Relaxed structures: P2/c ZnWO4(110) on I4/mmm SrO2(001)

2 cells of ZnWO4(110) on 6 of SrO2(001), with [001] along [110]; the film is strained by +2.1% and +1.5% in the plane and −2.1% along its normal. The learned potential PET-MAD placed the film on the substrate, for up to three pairs of terminations. DFT then relaxed up to 6 Å on each side of the interface, with the rest of the substrate held and the rest of the film rigid, and the same atoms of each slab alone.

The interface (152 O, 36 Sr, 20 W and 20 Zn atoms), relaxed in r2SCAN+rVV10:
228
Lattice="3.5317 3.5317 0 -10.595 10.595 0 0 0 51.2" pbc="T T F"
O -0.004 3.525 6.562
O -3.535 7.056 6.562
O -0.004 7.056 6.562
O -7.067 10.588 6.562
O -3.535 10.588 6.562
O -7.067 14.12 6.562
Sr -1.77 5.291 7.361
Sr 1.762 5.291 7.361
Sr -5.301 8.822 7.361
Sr -1.77 8.822 7.361
Sr -8.833 12.354 7.361
Sr -5.301 12.354 7.361
O -0.003 3.525 8.07
O -3.535 7.057 8.07
O -0.003 7.057 8.07
O -7.066 10.588 8.07
O -3.535 10.588 8.07
O -7.066 14.12 8.07
O 1.756 1.771 9.914
O -1.775 5.303 9.914
O 1.756 5.303 9.914
O -5.307 8.835 9.914
O -1.775 8.835 9.914
O -5.307 12.366 9.914
Sr -0.005 3.532 10.665
Sr 3.527 3.532 10.665
Sr -3.536 7.064 10.665
Sr -0.005 7.064 10.665
Sr -7.068 10.595 10.665
Sr -3.536 10.595 10.665
O -1.766 1.766 11.405
O 1.766 1.766 11.405
O -5.297 5.297 11.405
O -1.766 5.298 11.405
O -8.829 8.829 11.405
O -5.298 8.829 11.405
O 0 0 13.227
O -3.532 3.532 13.227
O 0 3.532 13.227
O -7.063 7.063 13.227
O -3.532 7.063 13.227
O -7.063 10.595 13.227
Sr -1.766 1.766 13.976
Sr 1.766 1.766 13.976
Sr -5.297 5.297 13.976
Sr -1.766 5.298 13.976
Sr -8.829 8.829 13.976
Sr -5.298 8.829 13.976
O 0 0 14.726
O -3.532 3.532 14.726
O 0 3.532 14.726
O -7.063 7.063 14.726
O -3.532 7.063 14.726
O -7.063 10.595 14.726
O -1.766 1.766 16.548
O 1.766 1.766 16.548
O -5.297 5.297 16.548
O -1.766 5.298 16.548
O -8.829 8.829 16.548
O -5.298 8.829 16.548
Sr 0 0 17.297
Sr -3.532 3.532 17.297
Sr 0 3.532 17.297
Sr -7.063 7.063 17.297
Sr -3.532 7.063 17.297
Sr -7.063 10.595 17.297
O -1.766 1.766 18.046
O 1.766 1.766 18.046
O -5.297 5.297 18.046
O -1.766 5.298 18.046
O -8.829 8.829 18.046
O -5.298 8.829 18.046
O 0 0 19.868
O -3.532 3.532 19.868
O 0 3.532 19.868
O -7.063 7.063 19.868
O -3.532 7.063 19.868
O -7.063 10.595 19.868
Sr -5.294 12.356 20.473
Sr -1.768 1.767 20.596
Sr -5.311 5.311 20.556
Sr -1.777 5.305 20.67
Sr -5.304 8.841 20.672
Sr -8.808 12.31 20.665
O -7.098 7.111 21.346
O -7.036 14.052 21.34
O 0.046 3.502 21.364
O -3.526 7.056 21.367
O -0.051 7.108 21.357
O -7.038 10.576 21.364
O -1.715 1.826 23.114
O -5.055 8.649 23.11
O -1.821 5.369 23.224
O -8.489 11.91 23.201
Sr 3.459 3.483 23.743
O -5.158 5.237 23.767
Sr -7.181 7.208 23.784
Sr -3.481 3.491 23.901
Sr -0.07 3.616 24.002
Sr -3.587 7.136 24.251
O -5.392 12.307 24.424
O 1.45 1.79 24.464
O -5.514 9.029 24.478
O 1.761 5.288 24.608
O -1.785 5.286 24.723
O -2.251 9.194 25.041
Sr -7.326 10.787 25.149
O -8.19 8.522 25.702
O -7.187 13.385 26.124
O -0.787 7.535 26.438
O 1.062 4.363 26.867
O -3.714 9.266 26.879
W -2.004 8.745 27.167
Zn -4.757 10.841 27.219
Zn 0.115 6.026 27.252
W 2.669 3.747 27.381
O -4.68 6.685 27.612
O 0.217 1.579 27.707
O -6.667 10.503 27.703
O -1.57 5.195 27.796
O -2.386 7.911 28.734
O 2.618 2.656 28.826
O -7.533 8.165 28.838
O -2.351 2.909 28.9
Zn -4.316 7.403 29.43
W -7.153 9.994 29.362
Zn 0.806 2.089 29.535
W -1.897 4.723 29.458
O -8.827 10.557 29.54
O -5.057 9.291 29.596
O 0.154 4.014 29.655
O -3.544 5.35 29.702
O -6.053 6.501 30.449
O -6.257 11.313 30.372
O -0.798 1.202 30.462
O -0.971 6.04 30.461
W -4.184 10.608 30.646
Zn -6.888 13.245 30.639
W 1.06 5.336 30.657
Zn -1.578 7.971 30.664
O -2.046 3.591 31.227
O -7.317 8.896 31.154
O 1.804 2.107 31.345
O -3.5 7.443 31.35
O 0.62 4.751 32.291
O -4.678 10.049 32.291
O -4.399 5.034 32.437
O -9.697 10.331 32.437
W 1.311 1.568 32.992
Zn -1.266 4.181 32.959
W -3.986 6.866 32.992
Zn -6.563 9.479 32.959
O -0.362 2.144 33.15
O -1.905 6.125 33.178
O -5.66 7.442 33.15
O -7.203 11.422 33.178
O 2.217 2.874 33.98
O -2.859 3.32 34.004
O -3.08 8.171 33.98
O -8.157 8.617 34.004
Zn 1.575 4.817 34.2
W -1.001 7.432 34.166
Zn -3.723 10.115 34.2
W -6.298 12.729 34.166
O -4.116 5.732 34.72
O -9.414 11.029 34.72
O -0.311 4.241 34.863
O -5.608 9.539 34.863
O -1.491 6.896 35.821
O -6.789 12.193 35.821
O -1.213 1.881 35.967
O -6.51 7.178 35.967
W -0.8 3.713 36.522
Zn -3.377 6.326 36.489
W -6.097 9.01 36.522
Zn -8.674 11.623 36.489
O 1.281 2.972 36.708
O -2.473 4.289 36.68
O -4.016 8.27 36.708
O -7.77 9.586 36.68
O 0.106 5.018 37.51
O -4.97 5.465 37.534
O -5.191 10.316 37.51
O -10.268 10.762 37.534
W 2.186 4.279 37.696
Zn -0.536 6.962 37.73
W -3.112 9.576 37.696
Zn -5.834 12.259 37.73
O -0.93 2.579 38.25
O -6.227 7.876 38.25
O -2.421 6.386 38.393
O -7.719 11.683 38.393
O 1.703 3.726 39.34
O -3.594 9.023 39.34
O -3.337 4.019 39.509
O -8.634 9.317 39.509
Zn -0.204 3.193 40.036
W -2.912 5.823 40.027
Zn -5.501 8.49 40.036
W -8.21 11.121 40.027
O 0.725 1.114 40.206
O -4.573 6.411 40.206
O -0.836 5.136 40.255
O -6.134 10.434 40.255
O -1.789 2.321 41.063
O -2.051 7.119 41.114
O -7.086 7.619 41.063
O -7.348 12.416 41.114
Zn 2.588 3.768 41.219
Zn -2.709 9.065 41.219
W 0.085 6.428 41.273
W -5.213 11.725 41.273
O -3.054 4.731 41.82
O -8.351 10.028 41.82
O 0.736 3.235 41.866
O -4.561 8.532 41.866
O -0.391 5.923 42.91
O -5.688 11.22 42.91
O -0.461 0.831 42.995
O -5.758 6.128 42.995
Zn -2.246 5.8 43.25
Zn -7.544 11.098 43.25
W 0.434 2.305 43.411
W -4.864 7.602 43.411
O -3.323 6.999 44.156
O -8.62 12.296 44.156
O -0.517 3.266 44.474
O -5.814 8.563 44.474

The strained slab of P2/c ZnWO4(110) alone (80 O, 20 W and 20 Zn atoms), relaxed in r2SCAN+rVV10:
120
Lattice="3.5317 3.5317 0 -10.595 10.595 0 0 0 32" pbc="T T F"
O -7.128 13.303 6.729
O -0.799 7.474 7.292
O -3.498 9.043 7.298
O 1.23 4.379 7.433
Zn 0.196 5.87 7.935
W 2.763 3.6 8.004
W -1.964 8.553 8.114
Zn -4.66 10.154 8.331
O 0.34 1.397 8.416
O -4.758 6.572 8.509
O -6.568 10.304 8.509
O -1.498 5.092 8.577
O -7.922 13.12 9.517
O -2.462 7.767 9.633
O -7.488 7.98 9.619
O -2.318 2.757 9.668
W -7.145 9.838 10.129
Zn 0.877 1.942 10.204
W -1.853 4.547 10.211
Zn -4.354 7.183 10.337
O -4.952 9.145 10.302
O -8.805 10.402 10.296
O 0.184 3.859 10.421
O -3.525 5.152 10.457
O -0.759 1.049 11.235
O -0.948 5.862 11.247
O -6.222 11.133 11.156
O -6.028 6.35 11.291
Zn -6.919 13.124 11.348
W 1.101 5.168 11.435
W -4.159 10.475 11.449
Zn -1.51 7.753 11.493
O -7.262 8.743 11.927
O -2.02 3.428 12.005
O 1.819 1.942 12.122
O -3.461 7.288 12.147
O 0.644 4.591 13.075
O -4.653 9.889 13.075
O -4.375 4.874 13.221
O -9.672 10.172 13.221
Zn -1.241 4.022 13.743
Zn -6.539 9.319 13.743
W 1.336 1.409 13.776
W -3.962 6.706 13.776
O -0.337 1.985 13.934
O -5.635 7.282 13.934
O -1.881 5.965 13.962
O -7.178 11.263 13.962
O 2.242 2.714 14.764
O -2.835 3.16 14.788
O -3.056 8.011 14.764
O -8.132 8.458 14.788
W -0.976 7.272 14.95
W -6.274 12.57 14.95
Zn 1.599 4.658 14.985
Zn -3.698 9.955 14.985
O -4.092 5.572 15.504
O -9.389 10.869 15.504
O -0.286 4.082 15.647
O -5.583 9.379 15.647
O -1.467 6.736 16.605
O -6.764 12.033 16.605
O -1.188 1.721 16.751
O -6.486 7.019 16.751
W -0.775 3.553 17.306
Zn -3.352 6.166 17.273
W -6.072 8.851 17.306
Zn -8.65 11.464 17.273
O 1.306 2.812 17.492
O -2.448 4.129 17.465
O -3.992 8.11 17.492
O -7.746 9.427 17.465
O 0.131 4.858 18.294
O -4.946 5.305 18.318
O -5.166 10.156 18.294
O -10.243 10.602 18.318
W 2.211 4.119 18.48
Zn -0.512 6.802 18.515
W -3.087 9.417 18.48
Zn -5.809 12.1 18.515
O -0.905 2.419 19.034
O -6.203 7.716 19.034
O -2.397 6.226 19.177
O -7.694 11.524 19.177
O 1.728 3.566 20.124
O -3.57 8.864 20.124
O -3.312 3.859 20.294
O -8.61 9.157 20.294
Zn -0.179 3.033 20.82
W -2.887 5.663 20.811
Zn -5.477 8.33 20.82
W -8.185 10.961 20.811
O 0.749 0.954 20.99
O -0.811 4.976 21.039
O -4.548 6.251 20.99
O -6.109 10.274 21.039
O -1.764 2.161 21.847
O -7.062 7.459 21.847
O -2.026 6.959 21.898
O -7.324 12.256 21.898
Zn 2.613 3.608 22.004
Zn -2.685 8.905 22.004
W 0.109 6.268 22.057
W -5.188 11.566 22.057
O 0.761 3.075 22.65
O -3.029 4.571 22.604
O -4.537 8.372 22.65
O -8.326 9.869 22.604
O -0.366 5.763 23.695
O -5.664 11.06 23.695
O -0.436 0.671 23.78
O -5.734 5.969 23.78
Zn -2.222 5.64 24.034
Zn -7.519 10.938 24.034
W 0.458 2.145 24.195
W -4.839 7.443 24.195
O -3.298 6.839 24.94
O -8.596 12.136 24.94
O -0.492 3.106 25.258
O -5.79 8.404 25.258

The interface (152 O, 36 Sr, 20 W and 20 Zn atoms), relaxed in r2SCAN+rVV10:
228
Lattice="3.5317 3.5317 0 -10.595 10.595 0 0 0 51.84" pbc="T T F"
O -0.004 3.525 6.565
O -3.535 7.056 6.565
O -0.004 7.056 6.565
O -7.067 10.588 6.565
O -3.535 10.588 6.565
O -7.067 14.12 6.565
Sr -1.77 5.291 7.364
Sr 1.762 5.291 7.364
Sr -5.301 8.822 7.364
Sr -1.77 8.822 7.364
Sr -8.833 12.354 7.364
Sr -5.301 12.354 7.364
O -0.003 3.525 8.073
O -3.535 7.057 8.073
O -0.003 7.057 8.073
O -7.066 10.588 8.073
O -3.535 10.588 8.073
O -7.066 14.12 8.073
O 1.756 1.771 9.917
O -1.775 5.303 9.917
O 1.756 5.303 9.917
O -5.307 8.835 9.917
O -1.775 8.835 9.917
O -5.307 12.366 9.917
Sr -0.005 3.532 10.668
Sr 3.527 3.532 10.668
Sr -3.536 7.064 10.668
Sr -0.005 7.064 10.668
Sr -7.068 10.595 10.668
Sr -3.536 10.595 10.668
O -1.766 1.766 11.408
O 1.766 1.766 11.408
O -5.297 5.297 11.408
O -1.766 5.298 11.408
O -8.829 8.829 11.408
O -5.298 8.829 11.408
O 0 0 13.231
O -3.532 3.532 13.231
O 0 3.532 13.231
O -7.063 7.063 13.231
O -3.532 7.063 13.231
O -7.063 10.595 13.231
Sr -1.766 1.766 13.98
Sr 1.766 1.766 13.98
Sr -5.297 5.297 13.98
Sr -1.766 5.298 13.98
Sr -8.829 8.829 13.98
Sr -5.298 8.829 13.98
O 0 0 14.729
O -3.532 3.532 14.729
O 0 3.532 14.729
O -7.063 7.063 14.729
O -3.532 7.063 14.729
O -7.063 10.595 14.729
O -1.766 1.766 16.551
O 1.766 1.766 16.551
O -5.297 5.297 16.551
O -1.766 5.298 16.551
O -8.829 8.829 16.551
O -5.298 8.829 16.551
Sr 0 0 17.3
Sr -3.532 3.532 17.3
Sr 0 3.532 17.3
Sr -7.063 7.063 17.3
Sr -3.532 7.063 17.3
Sr -7.063 10.595 17.3
O -1.766 1.766 18.049
O 1.766 1.766 18.049
O -5.297 5.297 18.049
O -1.766 5.298 18.049
O -8.829 8.829 18.049
O -5.298 8.829 18.049
O 0 0 19.871
O -3.532 3.532 19.871
O 0 3.532 19.871
O -7.063 7.063 19.871
O -3.532 7.063 19.871
O -7.063 10.595 19.871
Sr 1.761 1.765 20.633
Sr -5.299 5.303 20.614
Sr -1.755 5.29 20.614
Sr 1.765 5.295 20.646
Sr -5.305 8.836 20.622
Sr -5.296 12.356 20.642
O -3.527 7.066 21.347
O -3.538 3.547 21.352
O 0.012 3.514 21.362
O -7.058 7.059 21.357
O -7.081 10.607 21.361
O -7.062 14.116 21.358
O -1.767 5.316 23.114
O -5.293 8.822 23.123
O -5.293 5.31 23.21
O 1.757 5.29 23.19
O -5.307 12.351 23.219
O -8.842 12.34 23.284
Sr -3.525 7.07 23.814
Sr -3.525 3.538 23.862
Sr 3.512 3.524 23.886
Sr -3.532 10.588 23.932
Sr -0.032 3.547 24.047
Sr -7.05 10.568 23.991
O -1.811 5.374 24.601
O -5.232 8.764 24.609
O -5.284 5.295 24.712
O 1.744 5.283 24.687
O -5.309 12.354 24.718
O 1.753 1.757 24.789
O -0.925 3.907 26.529
O -6.585 9.815 26.501
O -7.153 7.235 27.571
O 1.773 5.085 27.685
W -6.783 8.981 27.969
W -1.417 3.339 28.061
O -4.768 8.255 28.247
O -3.118 3.967 28.297
O -8.503 9.593 28.347
O 0.645 2.611 28.409
Zn -9.413 11.372 28.51
Zn -4.281 6.462 28.695
O -2.236 8.861 29.012
O -5.806 10.265 29.133
O 3.153 3.291 29.16
O -0.467 4.68 29.171
W -3.861 9.631 29.346
W 1.502 4.06 29.38
Zn -0.881 6.592 29.493
Zn -6.339 12.123 29.511
O -1.575 2.265 30.02
O -2.902 6.237 30.047
O -6.906 7.769 29.995
O -8.242 11.522 30.14
O -4.2 8.88 30.964
O 1.127 3.495 31.075
O -3.838 3.88 31.199
O -9.136 9.176 31.233
Zn -0.746 3.007 31.673
Zn -6.043 8.353 31.706
W -3.412 5.698 31.757
W -8.745 11.009 31.799
O 0.173 0.973 31.918
O -1.361 4.989 31.924
O -5.089 6.284 31.867
O -6.652 10.28 31.953
O -2.537 7.027 32.749
O -7.834 12.324 32.749
O 1.216 5.708 32.773
O -4.082 11.005 32.773
W -0.457 6.288 32.935
W -5.755 11.585 32.935
Zn 2.118 3.673 32.969
Zn -3.179 8.971 32.969
O -3.573 4.588 33.489
O -8.87 9.885 33.489
O 0.233 3.097 33.632
O -5.064 8.395 33.632
O -0.947 5.752 34.59
O -6.245 11.049 34.59
O -0.669 0.737 34.736
O -5.967 6.034 34.736
W -0.256 2.569 35.291
Zn -2.833 5.182 35.258
W -5.553 7.866 35.291
Zn -8.131 10.479 35.258
O -1.929 3.145 35.45
O -7.227 8.442 35.45
O 1.825 1.828 35.477
O -3.473 7.125 35.477
O 0.65 3.874 36.279
O -0.895 7.852 36.303
O -4.647 9.171 36.279
O -6.192 13.15 36.303
W 2.729 3.135 36.465
Zn 0.007 5.818 36.499
W -2.568 8.432 36.465
Zn -5.29 11.115 36.499
O -0.386 1.435 37.019
O -5.684 6.732 37.019
O -1.878 5.242 37.162
O -7.175 10.539 37.162
O 2.239 2.599 38.12
O -3.058 7.896 38.12
O -2.78 2.881 38.266
O -8.078 8.179 38.266
Zn 0.353 2.029 38.788
W -2.367 4.713 38.821
Zn -4.944 7.326 38.788
W -7.664 10.011 38.821
O -0.286 3.973 39.007
O -4.04 5.289 38.98
O -5.584 9.27 39.007
O -9.338 10.587 38.98
O -1.469 6.02 39.801
O -6.766 11.317 39.801
O 2.278 4.726 39.852
O -3.019 10.023 39.852
W 0.604 5.294 39.972
W -4.693 10.592 39.972
Zn -2.073 7.984 40.087
Zn -7.371 13.281 40.087
O -2.511 3.587 40.537
O -7.809 8.885 40.537
O 1.367 2.17 40.719
O -3.93 7.468 40.719
O 0.075 4.765 41.641
O -5.222 10.063 41.641
O -4.743 5.132 41.733
O -10.04 10.429 41.733
Zn -1.885 4.281 42.272
Zn -7.183 9.579 42.272
W 1.008 1.543 42.394
W -4.29 6.84 42.394
O -2.319 6.19 42.622
O -7.617 11.488 42.622
O -0.63 2.315 42.662
O -5.928 7.613 42.662
Zn 1.326 4.851 43.167
Zn -3.971 10.149 43.167
O 1.894 2.977 43.397
O -3.172 3.251 43.429
O -3.403 8.275 43.397
O -8.47 8.549 43.429
W -1.353 7.494 43.752
W -6.65 12.792 43.752
O -4.507 5.73 44.096
O -9.804 11.027 44.096
O -1.691 6.861 45.285
O -6.989 12.158 45.285

The strained slab of P2/c ZnWO4(110) alone (80 O, 20 W and 20 Zn atoms), relaxed in r2SCAN+rVV10:
120
Lattice="3.5317 3.5317 0 -10.595 10.595 0 0 0 32" pbc="T T F"
O -1.121 4.135 6.588
O -6.419 9.432 6.588
O 1.684 5.26 7.771
O -3.613 10.557 7.77
W -1.46 3.493 8.115
W -6.758 8.79 8.115
O -3.167 4.211 8.442
O -8.464 9.508 8.441
O 0.571 2.726 8.478
O -4.726 8.024 8.477
Zn -4.154 6.147 8.698
Zn -9.451 11.445 8.698
O 3.099 3.387 9.211
O -2.199 8.684 9.21
O -0.499 4.809 9.255
O -5.796 10.106 9.255
W 1.462 4.164 9.485
W -3.836 9.461 9.484
Zn -0.943 6.715 9.605
Zn -6.24 12.013 9.605
O -1.619 2.333 10.144
O -6.916 7.631 10.144
O -2.908 6.23 10.235
O -8.205 11.528 10.235
O 1.104 3.519 11.153
O -4.193 8.817 11.153
O -3.842 3.872 11.339
O -9.14 9.17 11.339
Zn -0.754 3.02 11.793
Zn -6.051 8.317 11.793
W -3.431 5.699 11.902
W -8.728 10.996 11.902
O 0.189 0.963 12.017
O -5.108 6.26 12.017
O -1.359 4.974 12.071
O -6.656 10.272 12.071
O 1.214 5.699 12.897
O -2.539 7.019 12.873
O -4.084 10.997 12.897
O -7.836 12.316 12.873
Zn 2.116 3.665 13.094
W -0.459 6.28 13.059
Zn -3.182 8.963 13.094
W -5.757 11.577 13.059
O -3.575 4.579 13.613
O -8.873 9.877 13.613
O 0.231 3.089 13.756
O -5.067 8.386 13.756
O -0.95 5.743 14.714
O -6.247 11.041 14.714
O -0.671 0.729 14.86
O -5.969 6.026 14.86
W -0.258 2.561 15.415
Zn -2.836 5.174 15.382
W -5.556 7.858 15.415
Zn -8.133 10.471 15.382
O -1.931 3.137 15.573
O -3.475 7.117 15.601
O -7.229 8.434 15.573
O -8.773 12.415 15.601
O 0.648 3.866 16.403
O -0.897 7.844 16.427
O -4.65 9.163 16.403
O -6.195 13.141 16.427
W 2.727 3.127 16.589
Zn 0.005 5.81 16.624
W -2.57 8.424 16.589
Zn -5.292 11.107 16.624
O -0.388 1.426 17.143
O -5.686 6.724 17.143
O -1.88 5.234 17.286
O -7.178 10.531 17.286
O 2.237 2.59 18.244
O -3.061 7.888 18.244
O -2.782 2.873 18.39
O -8.08 8.171 18.39
Zn 0.351 2.021 18.912
W -2.369 4.705 18.945
Zn -4.947 7.318 18.912
W -7.667 10.002 18.945
O -0.289 3.964 19.131
O -4.042 5.281 19.104
O -5.586 9.262 19.131
O -9.34 10.579 19.104
O -1.471 6.012 19.925
O -6.768 11.309 19.925
O 2.276 4.717 19.976
O -3.022 10.015 19.976
W 0.602 5.286 20.096
W -4.695 10.583 20.096
Zn -2.076 7.976 20.211
Zn -7.373 13.273 20.211
O -2.514 3.579 20.661
O -7.811 8.877 20.661
O 1.365 2.162 20.843
O -3.933 7.46 20.843
O 0.073 4.757 21.765
O -5.224 10.055 21.765
O -4.745 5.123 21.857
O -10.043 10.421 21.857
Zn -1.888 4.273 22.396
Zn -7.185 9.571 22.396
W 1.006 1.535 22.518
W -4.292 6.832 22.518
O -2.322 6.182 22.746
O -7.619 11.479 22.746
O -0.632 2.307 22.786
O -5.93 7.604 22.786
Zn 1.324 4.843 23.291
Zn -3.973 10.141 23.291
O 1.892 2.969 23.521
O -3.405 8.266 23.521
O -3.174 3.243 23.553
O -8.472 8.54 23.553
W -1.355 7.486 23.876
W -6.652 12.784 23.876
O -4.509 5.721 24.22
O -9.807 11.019 24.22
O -1.693 6.853 25.409
O -6.991 12.15 25.409
